Relaxed point defects in Ba2BiScO6 (Fm-3m)

Each is one defect in a periodic cell, named by the atoms that it adds and removes. Nearby atoms may have rearranged, and its site needn't be the most stable one. Unless it was free, the lattice is the bulk crystal's, which may come from another functional.

Sc in place of one Bi atom (Ba12Bi5O36Sc7, charge -2), loosely relaxed in r2SCAN:
60
Lattice="8.383 4.1915 -4.1915 4.1915 -8.383 -4.1915 -4.1915 -4.1915 -8.383" pbc="T T T"
Ba 6.344 -6.354 -14.725
O 2.091 -8.375 -12.571
Bi 4.193 -8.38 -12.572
O 6.293 -8.386 -12.566
O 4.183 -6.289 -12.571
O 8.377 -6.283 -12.566
Sc 4.198 -4.15 -12.578
O 6.288 -4.192 -12.562
O 4.193 -2.119 -12.576
Sc 4.191 -0.002 -12.573
Ba 2.04 -10.54 -10.54
O 0.002 -8.38 -10.473
O 4.202 -8.384 -10.48
Ba 2.093 -6.281 -10.474
Ba 6.29 -6.288 -10.469
O 0.005 -4.194 -10.479
O 4.192 -4.199 -10.482
O 8.384 -4.198 -10.476
Ba 2.147 -2.036 -10.535
Ba 6.238 -2.038 -10.537
O 4.196 0.002 -10.451
Bi 0 -8.38 -8.379
O 2.095 -8.379 -8.385
O 0.003 -6.286 -8.389
O 4.186 -6.293 -8.392
O 8.385 -6.289 -8.387
O -2.068 -4.191 -8.386
Sc -0.033 -4.189 -8.383
O 2.104 -4.185 -8.383
Bi 4.193 -4.193 -8.38
O 6.279 -4.195 -8.382
Sc 8.416 -4.195 -8.378
O 10.451 -4.188 -8.38
O 0.002 -2.094 -8.377
O 4.197 -2.091 -8.371
O 8.376 -2.096 -8.376
Sc 4.198 0.005 -8.422
O 6.288 -0.002 -8.375
Sc 4.185 -8.389 -8.34
O 4.189 -8.385 -6.31
O -0.001 -4.183 -6.286
O 4.19 -4.181 -6.28
O 8.379 -4.186 -6.284
Ba 2.095 -2.095 -6.289
Ba 6.289 -2.105 -6.285
O 4.184 0.001 -6.283
O 8.381 -0.006 -6.289
Ba 2.152 -6.348 -6.227
Ba 6.231 -6.344 -6.228
Ba 6.338 2.149 -6.224
O 4.193 -6.262 -4.187
Bi 0 -4.194 -4.193
O 2.095 -4.196 -4.199
Sc 4.185 -4.234 -4.184
O 0.011 -2.1 -4.192
O 4.2 -2.093 -4.189
O 2.09 0.004 -4.193
Bi 4.191 -0.003 -4.193
O 6.293 -0.007 -4.189
Ba 2.043 -2.034 -2.036

Sc in place of one Bi atom (Ba12Bi5O36Sc7, charge -1, atomic moments summing to 0.8 μB), loosely relaxed in r2SCAN:
60
Lattice="8.383 4.1915 -4.1915 4.1915 -8.383 -4.1915 -4.1915 -4.1915 -8.383" pbc="T T T"
Ba 6.328 -6.316 -14.687
O 2.089 -8.389 -12.578
Bi 4.192 -8.382 -12.571
O 6.294 -8.393 -12.581
O 4.181 -6.294 -12.576
O 8.372 -6.282 -12.568
Sc 4.196 -4.162 -12.576
O 6.285 -4.184 -12.565
Bi 8.383 -4.187 -12.567
O 4.194 -2.112 -12.578
Sc 4.192 -0.001 -12.573
Ba 2.055 -10.501 -10.503
O 0.006 -8.379 -10.471
O 4.205 -8.387 -10.483
Ba 2.096 -6.279 -10.479
Ba 6.286 -6.286 -10.473
O -0.008 -4.192 -10.474
O 4.193 -4.2 -10.482
O 8.397 -4.199 -10.471
Ba 2.139 -2.059 -10.513
Ba 6.245 -2.056 -10.516
O 4.197 0.005 -10.459
O 2.098 -8.379 -8.381
Sc 4.188 -8.387 -8.35
O -0.009 -6.282 -8.389
O 4.185 -6.292 -8.39
O 8.398 -6.284 -8.383
O -2.08 -4.193 -8.383
Sc -0.007 -4.19 -8.383
O 2.103 -4.187 -8.382
Bi 4.192 -4.19 -8.382
O 6.28 -4.198 -8.379
Sc 8.391 -4.194 -8.379
O 10.464 -4.19 -8.378
O -0.013 -2.099 -8.379
O 4.198 -2.09 -8.372
O 8.39 -2.102 -8.373
Sc 4.196 0.003 -8.412
O 6.286 -0.002 -8.382
Bi 8.383 -0.006 -8.386
O 4.186 -8.387 -6.302
O -0.013 -4.184 -6.291
O 4.19 -4.185 -6.281
O 8.392 -4.191 -6.288
Ba 2.098 -2.095 -6.293
Ba 6.285 -2.103 -6.285
O 4.179 0.005 -6.279
O 8.377 -0.005 -6.291
Ba 6.328 2.117 -6.261
Ba 2.137 -6.332 -6.243
Ba 6.247 -6.328 -6.246
O 4.191 -6.271 -4.184
O 2.099 -4.2 -4.198
Sc 4.188 -4.222 -4.186
O 0.014 -2.101 -4.194
O 4.201 -2.09 -4.186
O 2.09 0.012 -4.182
Bi 4.193 -0.002 -4.19
O 6.295 0.006 -4.185
Ba 2.056 -2.068 -2.075

Bi in place of one O atom (Ba12Bi7O35Sc6, charge +1), loosely relaxed in r2SCAN:
60
Lattice="8.383 4.1915 -4.1915 4.1915 -8.383 -4.1915 -4.1915 -4.1915 -8.383" pbc="T T T"
Ba 6.296 -6.224 -14.74
O 4.382 -6.218 -12.701
O 6.276 -8.475 -12.581
Bi 4.212 -8.325 -12.56
O 8.218 -6.242 -12.585
Sc 4.179 -4.215 -12.581
Bi 0.033 -12.459 -12.531
Bi 8.468 -4.214 -12.51
O 2.144 -8.231 -12.409
O 6.365 -3.892 -12.217
O 4.369 -2.218 -12.2
Ba 2.026 -10.417 -10.451
O 4.286 -8.124 -10.512
Ba 2.092 -6.298 -10.461
Ba 6.305 -6.261 -10.461
Ba 2.226 -1.98 -10.48
O -0.217 -8.165 -10.388
O -0.075 -4.287 -10.399
O 4.037 -4.294 -10.366
O 8.576 -4.267 -10.428
O 4.123 0.054 -10.339
Ba 6.148 -2.225 -9.863
Bi -1.934 -5.994 -8.704
O 2.111 -8.452 -8.539
Sc 4.163 -8.343 -8.442
O 6.308 -4.411 -8.406
Sc 0.216 -4.028 -8.441
Sc 4.17 0.079 -8.355
Bi 4.191 -4.251 -8.285
Sc 8.447 -4.235 -8.323
O 10.522 -4.135 -8.286
O 4.172 -2.13 -8.265
O 0.223 -6.275 -8.172
O 4.034 -6.295 -8.219
O 8.565 -6.29 -8.219
O 8.305 -2.26 -8.191
O -0.066 -2.088 -8.238
O 6.169 0.031 -8.19
O 2.103 -4.125 -8.002
O -1.46 -4.449 -7.329
O 4.149 -8.601 -6.447
Ba 2.19 -1.913 -6.407
O 8.528 0.158 -6.365
Ba 6.301 -6.26 -6.326
O 4.138 0.132 -6.253
Ba 6.39 2.078 -6.316
Ba 2.187 -6.385 -6.194
O 8.31 -4.306 -6.23
O 4.481 -4.166 -6.249
Ba 6.342 -2.055 -6.22
O -0.021 -1.998 -4.613
Bi -0.067 -4.271 -4.381
O 2.241 -4.297 -4.431
O 4.281 -2.011 -4.303
Sc 4.263 -4.166 -4.224
O 6.35 0.007 -4.206
Bi 4.246 0.07 -4.19
O 2.134 0.192 -4.233
O 4.327 -6.126 -4.137
Ba 1.971 -2.179 -3.129

Bi in place of one O atom (Ba12Bi7O35Sc6, charge +3), loosely relaxed in r2SCAN:
60
Lattice="8.383 4.1915 -4.1915 4.1915 -8.383 -4.1915 -4.1915 -4.1915 -8.383" pbc="T T T"
Ba 6.249 -6.252 -14.7
O 4.207 -2.159 -12.788
O 6.314 -8.493 -12.707
O 8.24 -6.276 -12.661
Bi 4.213 -8.378 -12.594
O 4.327 -6.26 -12.566
Sc 4.162 -4.215 -12.589
O 2.103 -8.292 -12.515
O 6.3 -3.822 -12.496
Ba 2.083 -10.433 -10.461
O 4.283 -8.377 -10.529
O -0.161 -8.29 -10.497
Ba 2.097 -6.301 -10.525
Ba 6.293 -6.286 -10.469
O 8.429 -4.176 -10.498
Ba 2.25 -2.042 -10.536
O 4.534 -0.28 -10.455
O -0.132 -4.226 -10.445
O 4.225 -4.081 -10.435
Ba 6.291 -2.264 -9.541
O 2.077 -8.441 -8.562
O 4.038 -6.289 -8.497
O 0.107 -6.24 -8.506
Bi 0.031 -8.393 -8.417
Sc 4.156 -8.337 -8.445
Sc 0.237 -4.058 -8.432
O -0.179 -2.115 -8.382
Sc 4.183 0.029 -8.381
O 8.521 -6.273 -8.32
O 6.325 -4.413 -8.275
Bi 4.19 -4.252 -8.329
Sc 8.474 -4.256 -8.332
O 10.505 -4.17 -8.281
O 2.122 -4.071 -8.307
O 8.481 -2.113 -8.298
O 6.28 0.022 -8.165
Bi -2.092 -5.826 -8.071
O 4.215 -2.133 -8.12
O 3.997 -8.294 -6.437
O -0.338 -4.352 -6.396
Ba 2.059 -6.267 -6.3
Ba 6.324 -6.241 -6.347
O 4.246 -4.328 -6.27
O 8.342 -4.18 -6.283
Ba 2.146 -1.981 -6.346
O 8.506 -0.01 -6.323
O 4.136 0.117 -6.283
Ba 6.326 2.106 -6.313
Ba 6.303 -2.069 -6.111
O 2.054 -4.1 -4.433
Bi 4.143 -8.194 -4.305
O -0.024 -2.091 -4.329
O 4.173 -2.051 -4.29
Bi -0.03 -4.188 -4.247
Sc 4.22 -4.166 -4.228
Bi 4.196 0.049 -4.193
O 6.304 -0.039 -4.161
O 2.081 0.09 -4.203
O 4.067 -6.133 -4.072
Ba 2.053 -2.171 -2.656

Bi in place of one O atom (Ba12Bi7O35Sc6, charge +5), loosely relaxed in r2SCAN:
60
Lattice="8.383 4.1915 -4.1915 4.1915 -8.383 -4.1915 -4.1915 -4.1915 -8.383" pbc="T T T"
Ba 6.206 -6.244 -14.572
O 6.258 -4.26 -12.707
O 2.116 -8.451 -12.61
Bi 4.205 -8.336 -12.561
O 8.44 -6.302 -12.586
O 4.104 -6.242 -12.56
Bi 8.336 -4.209 -12.57
O 4.706 -1.935 -12.58
O 6.285 -8.319 -12.509
Sc 4.214 -4.203 -12.543
O 0.048 -8.376 -10.487
O 4.14 -8.37 -10.458
Ba 2.129 -6.331 -10.509
Ba 6.292 -6.307 -10.476
O 4.299 -4.168 -10.467
O 8.237 -4.177 -10.493
O 4.094 -0.035 -10.508
Ba 2.086 -10.365 -10.378
Ba 2.1 -2.069 -10.438
O -0.347 -4.243 -10.276
Ba 6.258 -2.252 -10.191
Bi -1.908 -4.8 -8.795
O 10.318 -4.457 -8.695
O 2.237 -4.394 -8.487
Sc 4.226 -8.363 -8.41
O -0.311 -6.175 -8.402
Bi 4.27 -4.208 -8.367
Sc 8.319 -4.193 -8.357
O 0.077 -2.068 -8.384
O 4.082 -2.113 -8.365
O 8.449 -2.12 -8.4
O 6.223 -0.086 -8.449
Bi 8.297 -0.043 -8.426
O 2.077 -8.255 -8.275
O 4.312 -6.312 -8.309
O 8.255 -6.304 -8.294
O 6.322 -4.115 -8.261
Bi 12.199 -4.11 -8.327
Sc 4.16 -0.006 -8.339
Sc 0.469 -3.959 -8.236
Ba 6.314 -6.081 -6.364
O -0.115 -4.217 -6.36
Ba 6.187 1.984 -6.385
Ba 2.037 -6.261 -6.306
O 4.167 -4.175 -6.282
O 8.501 -4.164 -6.278
O 4.231 0.001 -6.251
O 8.299 -0.003 -6.299
Ba 6.285 -2.057 -6.232
Ba 2.196 -1.982 -6.246
O 2.061 -4.244 -4.344
O 4.173 -6.301 -4.194
Sc 4.264 -4.208 -4.245
O -0.091 -2.114 -4.208
O 4.275 -2.095 -4.164
O 2.087 -0.146 -4.229
Bi 4.17 0.01 -4.143
O 6.27 0.151 -3.999
Ba 2.065 -2.537 -2.572
O 0.56 -0.052 -1.878

Bi in place of one O atom (Ba12Bi7O35Sc6, charge -1), loosely relaxed in r2SCAN:
60
Lattice="8.383 4.1915 -4.1915 4.1915 -8.383 -4.1915 -4.1915 -4.1915 -8.383" pbc="T T T"
Ba 6.271 -6.224 -14.692
O 4.31 -6.253 -12.663
Sc 4.18 -4.14 -12.657
O 6.271 -8.463 -12.607
Bi 4.212 -8.329 -12.563
O 3.805 -2.201 -12.644
O 8.29 -6.251 -12.517
O 6.278 -4.161 -12.494
O 2.146 -8.261 -12.406
O -0.13 -8.368 -10.477
O 4.342 -8.215 -10.479
Ba 2.153 -6.298 -10.534
Ba 6.3 -6.259 -10.504
O 8.44 -4.098 -10.477
O 0.449 -4.002 -10.504
Ba 2.229 -1.955 -10.536
Ba 2.019 -10.426 -10.441
O 4.051 -4.181 -10.388
O 4.168 0.038 -10.346
Ba 6.16 -2.304 -9.882
O 2.066 -8.486 -8.54
O 0.352 -6.24 -8.475
Sc 0.405 -3.912 -8.523
Bi -0.011 -8.351 -8.385
Sc 4.149 -8.357 -8.396
O 8.591 -6.291 -8.449
Bi -1.779 -5.386 -8.419
O 6.302 -4.48 -8.416
Bi 12.488 -4.15 -8.38
O 4.008 -6.282 -8.323
Bi 4.209 -4.24 -8.282
Sc 8.411 -4.248 -8.336
O 10.444 -4.005 -8.267
O -0.084 -2.04 -8.253
Sc 4.158 0.057 -8.349
O 8.23 -2.28 -8.199
O 4.163 -2.128 -8.247
O 6.144 -0.006 -8.185
O 2.191 -4.083 -7.861
O -0.793 -4.348 -6.849
O 3.967 -8.399 -6.391
O 8.463 0.016 -6.368
Ba 6.315 2.065 -6.365
Ba 6.3 -6.292 -6.294
O 8.304 -4.352 -6.254
Ba 2.156 -1.926 -6.255
Ba 2.115 -6.351 -6.242
O 4.525 -4.192 -6.245
Ba 6.332 -2.078 -6.237
O 4.02 0.04 -6.245
Bi -0.08 -4.281 -4.375
O 2.249 -4.293 -4.377
O 0.022 -1.988 -4.4
O 6.312 -0.228 -4.344
O 4.354 -6.192 -4.217
Sc 4.251 -4.204 -4.218
O 4.132 -2.059 -4.178
Bi 4.254 0.034 -4.182
O 2.138 0.109 -4.007
Ba 1.926 -2.358 -2.705

Bi in place of one O atom (Ba12Bi7O35Sc6, charge -3), loosely relaxed in r2SCAN:
60
Lattice="8.383 4.1915 -4.1915 4.1915 -8.383 -4.1915 -4.1915 -4.1915 -8.383" pbc="T T T"
Ba 6.307 -6.227 -14.598
O 1.954 -8.228 -12.789
Sc 4.115 -4.277 -12.656
O 6.083 -4.218 -12.678
Bi 4.207 -8.539 -12.647
O 4.244 -6.385 -12.603
O 8.314 -6.253 -12.647
O 4.023 -2.225 -12.568
O 6.424 -8.471 -12.316
Ba 2.204 -6.407 -10.717
Ba 2.199 -1.949 -10.664
O 0.019 -8.236 -10.589
Ba 6.262 -6.409 -10.623
O -0.179 -4.256 -10.542
O 4.061 -8.329 -10.39
O 4.116 -4.365 -10.447
O 3.777 0.048 -10.411
Ba 1.927 -9.997 -10.305
O 8.184 -4.494 -10.323
Ba 6.17 -2.848 -10.342
Sc 0.528 -4.236 -8.701
O 10.471 -4.146 -8.642
O 8.184 -2.094 -8.602
O 1.016 -6.039 -8.518
O 2.236 -3.375 -8.528
Sc 4.183 -8.36 -8.363
Sc 8.407 -4.233 -8.369
O 4.578 -2.09 -8.418
Sc 4.213 0.052 -8.449
O 6.322 0.296 -8.437
Bi 0.008 -8.215 -8.322
O 4.041 -6.236 -8.274
Bi 4.149 -4.17 -8.339
O 8.529 -6.306 -8.208
O 6.257 -4.362 -8.18
O -0.891 -2.685 -8.245
O 2.204 -8.579 -8.115
Bi -1.698 -4.373 -7.266
O 4.459 -8.378 -6.362
O 0.397 -4.154 -6.356
O 8.609 -3.999 -6.424
Ba 6.214 -6.293 -6.337
O 3.904 -4.119 -6.307
Ba 6.323 -2.122 -6.316
O 8.222 -0.086 -6.333
O 4.352 0.065 -6.304
Ba 6.254 2.088 -6.308
Ba 2.146 -6.311 -6.215
Ba 2.094 -1.977 -6.224
O 2.105 0.205 -4.359
O 4.149 -6.175 -4.257
O 3.962 -2.055 -4.272
Bi 4.141 -8.348 -4.226
Bi -0.022 -4.189 -4.241
Sc 4.145 -4.156 -4.225
O 0.196 -2.093 -4.19
Bi 4.173 0.013 -4.236
O 6.234 -0.183 -4.116
O 2.028 -4.303 -4.028
Ba 2.038 -2.199 -2.147

Bi in place of one O atom (Ba12Bi7O35Sc6, charge +2, atomic moments summing to 0.9 μB), loosely relaxed in r2SCAN:
60
Lattice="8.383 4.1915 -4.1915 4.1915 -8.383 -4.1915 -4.1915 -4.1915 -8.383" pbc="T T T"
Bi 8.37 -8.285 -16.667
Ba 6.275 -6.208 -14.701
O 4.331 -6.225 -12.684
O 6.285 -8.432 -12.552
O 8.29 -6.241 -12.578
Bi 4.214 -8.334 -12.542
Sc 4.168 -4.235 -12.546
Bi 8.471 -4.207 -12.454
O 2.15 -8.261 -12.416
O 6.333 -3.976 -12.228
O 4.357 -2.159 -12.229
O 4.25 -8.144 -10.477
Ba 2.105 -6.289 -10.456
Ba 2.186 -1.992 -10.466
Ba 2.052 -10.392 -10.418
Ba 6.318 -6.259 -10.448
O -0.068 -4.302 -10.412
O 4.063 -4.28 -10.392
O 8.525 -4.276 -10.393
O 4.103 0.079 -10.36
O -0.146 -8.142 -10.346
Ba 6.2 -2.192 -9.947
Bi -1.982 -6.12 -8.829
Sc 0.152 -4.049 -8.456
O 2.136 -8.367 -8.381
Sc 4.194 -8.325 -8.43
O 6.294 -4.348 -8.389
Bi 4.187 -4.238 -8.304
Sc 8.421 -4.228 -8.304
O 10.48 -4.12 -8.303
O 4.172 -2.118 -8.318
Sc 4.189 0.08 -8.342
O 4.087 -6.291 -8.212
O 8.539 -6.292 -8.235
O 8.291 -2.236 -8.182
O -0.016 -2.098 -8.198
O 6.188 0.016 -8.245
O 2.08 -4.162 -8.09
O 0.072 -6.231 -8
O -1.765 -4.338 -7.648
Ba 2.207 -1.939 -6.476
O 8.539 0.174 -6.37
O 4.389 -8.585 -6.314
Ba 6.308 -6.268 -6.325
O 4.403 -4.161 -6.251
O 4.186 0.105 -6.27
Ba 6.401 2.07 -6.312
Ba 2.187 -6.364 -6.193
O 8.336 -4.321 -6.214
Ba 6.333 -2.073 -6.23
O -0.072 -1.977 -4.521
O 2.266 -4.382 -4.367
Bi -0.054 -4.281 -4.356
O 4.335 -2.03 -4.319
O 2.147 0.174 -4.293
O 4.432 -6.189 -4.156
Sc 4.293 -4.196 -4.232
O 6.358 0.039 -4.196
Bi 4.265 0.066 -4.201
Ba 2.032 -2.178 -3.247

Bi in place of one O atom (Ba12Bi7O35Sc6, charge +4, atomic moments summing to 0.9 μB), loosely relaxed in r2SCAN:
60
Lattice="8.383 4.1915 -4.1915 4.1915 -8.383 -4.1915 -4.1915 -4.1915 -8.383" pbc="T T T"
Ba 6.249 -6.267 -14.71
O 6.291 -8.517 -12.595
Bi 4.212 -8.301 -12.58
O 8.13 -6.277 -12.591
O 4.414 -6.193 -12.598
Sc 4.183 -4.16 -12.557
O 2.114 -8.201 -12.523
O 6.374 -3.656 -12.506
O 4.269 -2.099 -12.495
Ba 2.057 -10.418 -10.478
O -0.125 -8.352 -10.48
O 4.215 -8.277 -10.502
Ba 2.135 -6.299 -10.503
O 8.395 -4.226 -10.478
Ba 2.221 -1.992 -10.505
Ba 6.297 -6.302 -10.445
O 4.209 -4.2 -10.408
O 4.233 -0.041 -10.424
O -0.305 -4.33 -10.315
Ba 6.115 -2.279 -9.863
Bi 8.275 -0.061 -8.484
O 2.122 -8.587 -8.414
Bi 0.07 -8.441 -8.383
Sc 4.176 -8.354 -8.436
O 0.354 -6.302 -8.415
Bi -1.68 -5.704 -8.406
O 10.453 -4.1 -8.379
Sc 0.337 -3.891 -8.423
O 8.291 -2.126 -8.373
O -0.177 -2.029 -8.369
O 4.019 -6.315 -8.322
O 6.32 -4.372 -8.319
Bi 4.223 -4.255 -8.298
Sc 8.402 -4.242 -8.346
O 2.186 -3.982 -8.281
Sc 4.149 0.054 -8.342
O 6.23 0.076 -8.311
O 8.514 -6.297 -8.218
O 4.26 -2.111 -8.198
O -0.624 -4.456 -6.654
O 4.246 -8.535 -6.354
Ba 2.099 -6.342 -6.282
Ba 6.285 -6.243 -6.31
O 8.383 -4.138 -6.276
Ba 2.221 -1.947 -6.327
O 8.414 0.053 -6.347
Ba 6.289 2.067 -6.264
O 4.272 -4.226 -6.247
Ba 6.292 -2.048 -6.169
O 4.204 0.095 -6.235
O 1.994 -4.267 -4.484
O 0.028 -2.174 -4.533
Bi 4.103 -8.296 -4.2
O 4.297 -6.195 -4.208
Sc 4.261 -4.182 -4.215
O 4.152 -2.065 -4.246
O 2.086 0.075 -4.24
Bi 4.188 0.026 -4.136
O 6.301 -0.038 -4.063
Ba 1.948 -2.268 -2.783

Bi in place of one O atom (Ba12Bi7O35Sc6, charge -2, atomic moments summing to 0.9 μB), loosely relaxed in r2SCAN:
60
Lattice="8.383 4.1915 -4.1915 4.1915 -8.383 -4.1915 -4.1915 -4.1915 -8.383" pbc="T T T"
Ba 6.418 -6.292 -14.662
O 1.986 -8.203 -12.788
O 8.519 -6.275 -12.797
Bi 4.245 -8.515 -12.706
O 6.168 -4.401 -12.651
Sc 4.179 -4.299 -12.674
O 4.105 -2.261 -12.664
O 4.168 -6.39 -12.547
O 6.438 -8.385 -12.39
O 0.02 -8.019 -10.634
Ba 6.252 -6.416 -10.593
Ba 2.226 -6.248 -10.625
Ba 2.296 -2.07 -10.614
Ba 2.016 -9.573 -10.485
O -0.068 -4.414 -10.539
O 4.152 -4.299 -10.487
O 4.229 -8.292 -10.421
Ba 6.265 -2.874 -10.421
O 4.004 -0.125 -10.374
O 8.275 -4.562 -10.346
O 8.396 -2.117 -8.665
Sc 0.179 -4.234 -8.583
O 10.56 -4.213 -8.618
O 2.124 -4.008 -8.57
Sc 4.267 -8.363 -8.397
O 4.133 -6.249 -8.397
Bi 4.192 -4.197 -8.364
Sc 8.492 -4.248 -8.373
O 6.368 -0.062 -8.448
Sc 4.214 0.06 -8.38
Bi -0.008 -8.288 -8.343
O -1.09 -2.772 -8.292
O 4.325 -2.124 -8.343
O 2.272 -8.302 -8.192
O -0.734 -5.896 -8.187
O 6.309 -4.285 -8.192
O 8.516 -6.302 -8.062
Bi -1.945 -4.112 -6.606
O 4.452 -8.305 -6.401
Ba 6.225 -6.247 -6.352
O 8.65 -3.903 -6.433
Ba 6.335 2.136 -6.381
Ba 2.16 -6.327 -6.253
O 3.946 -4.239 -6.332
O 0.343 -4.074 -6.305
Ba 6.344 -2.123 -6.321
Ba 2.116 -2.006 -6.294
O 8.287 -0.159 -6.331
O 4.375 0.224 -6.306
O 4.067 -2.022 -4.492
Sc 4.165 -4.109 -4.272
O 2.161 0.121 -4.328
O 4.09 -6.161 -4.195
Bi 0.087 -4.226 -4.192
O 0.039 -2.115 -4.167
Bi 4.227 0.032 -4.236
O 6.291 -0.128 -4.127
O 2.107 -4.178 -4.037
Ba 2.087 -2.165 -2.132
Bi 0.066 -0.003 -0.1

Bi in place of one Ba atom (Ba11Bi7O36Sc6, charge +1), loosely relaxed in r2SCAN:
60
Lattice="8.383 4.1915 -4.1915 4.1915 -8.383 -4.1915 -4.1915 -4.1915 -8.383" pbc="T T T"
Ba 6.33 -6.301 -14.655
O 2.088 -8.312 -12.68
O 4.227 -6.279 -12.742
Bi 4.176 -8.38 -12.56
Sc 4.193 -4.199 -12.568
O 6.279 -4.169 -12.63
O 6.28 -8.469 -12.529
O 8.311 -6.301 -12.417
O 4.222 -2.082 -12.44
O -0.017 -8.439 -10.486
O 4.157 -8.173 -10.481
Ba 2.1 -6.331 -10.502
Ba 6.282 -6.282 -10.484
O 4.232 -4.314 -10.477
O 8.334 -4.067 -10.479
O -0.102 -4.039 -10.473
Ba 6.28 -2.17 -10.493
Ba 2.135 -2.09 -10.512
O 4.134 0.159 -10.488
O 6.297 0.126 -8.653
O -0.014 -6.273 -8.488
O 8.386 -6.295 -8.519
Sc 0.053 -4.239 -8.466
O 10.467 -4.194 -8.451
O 4.244 -2.086 -8.517
Bi 0.013 -8.41 -8.399
Sc 4.177 -8.374 -8.415
Bi 4.196 -4.187 -8.38
Sc 8.381 -4.216 -8.384
O 2.079 -4.14 -8.42
Sc 4.173 0.011 -8.402
O 2.1 -8.341 -8.278
O 6.298 -4.22 -8.327
O 8.345 -2.092 -8.262
Bi 8.398 -0.019 -8.348
O 4.164 -6.285 -8.24
O -2.08 -4.077 -8.138
O -0.146 -2.109 -8.049
O 4.311 -8.543 -6.294
Ba 2.093 -6.31 -6.299
Ba 6.261 -6.275 -6.3
O 8.442 -4.383 -6.27
O -0.094 -4.193 -6.303
O 4.139 -4.063 -6.287
Bi -1.714 -2.594 -6.329
Ba 2.154 -2.083 -6.283
Ba 6.27 -2.128 -6.26
O 4.311 -0.12 -6.316
O 8.278 0.193 -6.294
Ba 6.25 2.129 -6.304
O -0.12 -2.108 -4.525
O 4.144 -6.285 -4.387
O 2.087 -0.024 -4.28
Bi 4.183 -8.37 -4.196
O 2.082 -4.163 -4.169
Sc 4.227 -4.224 -4.168
Bi 4.192 -0.007 -4.207
O 4.181 -2.097 -4.076
O 6.291 -0.005 -4.103
Ba 2.131 -2.117 -2.095

Bi in place of one Sc atom (Ba12Bi7O36Sc5, charge +2), loosely relaxed in r2SCAN:
60
Lattice="8.383 4.1915 -4.1915 4.1915 -8.383 -4.1915 -4.1915 -4.1915 -8.383" pbc="T T T"
Ba 6.278 -6.292 -14.67
O 2.099 -8.377 -12.555
Bi 4.193 -8.383 -12.616
O 6.279 -8.383 -12.555
O 4.191 -6.295 -12.575
O 8.381 -6.276 -12.564
Sc 4.19 -4.192 -12.572
O 6.262 -4.186 -12.569
Bi 8.343 -4.189 -12.575
O 4.187 -2.09 -12.572
Bi 4.187 -0.004 -12.528
Ba 2.063 -10.507 -10.503
O -0.003 -8.381 -10.474
O 4.195 -8.368 -10.46
Ba 2.064 -6.259 -10.502
Ba 6.312 -6.262 -10.504
O -0.005 -4.192 -10.48
O 4.186 -4.193 -10.469
O 8.399 -4.197 -10.489
Ba 2.1 -2.09 -10.473
Ba 6.279 -2.094 -10.475
O 4.198 0.012 -10.448
O 2.112 -8.411 -8.397
Bi 4.191 -8.385 -8.38
O 0.014 -6.292 -8.382
O 4.167 -6.305 -8.385
O 8.376 -6.299 -8.388
O -2.102 -4.2 -8.4
Sc -0.002 -4.191 -8.379
O 2.099 -4.195 -8.381
O 6.279 -4.22 -8.391
Sc 8.381 -4.201 -8.39
O 10.483 -4.193 -8.396
Bi 4.193 -4.149 -8.381
O -0.012 -2.093 -8.366
O 4.192 -2.069 -8.369
O 8.377 -2.124 -8.394
Sc 4.188 0.009 -8.372
O 6.291 0.029 -8.371
Bi 8.377 -0.044 -8.378
O 4.179 -8.383 -6.301
Ba 2.064 -6.258 -6.256
Ba 6.312 -6.256 -6.259
O -0.003 -4.177 -6.28
O 4.187 -4.204 -6.289
O 8.374 -4.205 -6.313
Ba 2.124 -2.119 -6.313
Ba 6.29 -2.101 -6.29
O 4.178 0.004 -6.273
O 8.385 -0.004 -6.291
Ba 6.26 2.064 -6.256
O 4.2 -6.293 -4.199
O 2.089 -4.188 -4.192
Sc 4.189 -4.194 -4.189
O 0.021 -2.08 -4.176
O 4.18 -2.093 -4.186
O 2.076 0.009 -4.18
Bi 4.227 -0.002 -4.188
O 6.309 -0.007 -4.188
Ba 2.119 -2.125 -2.062
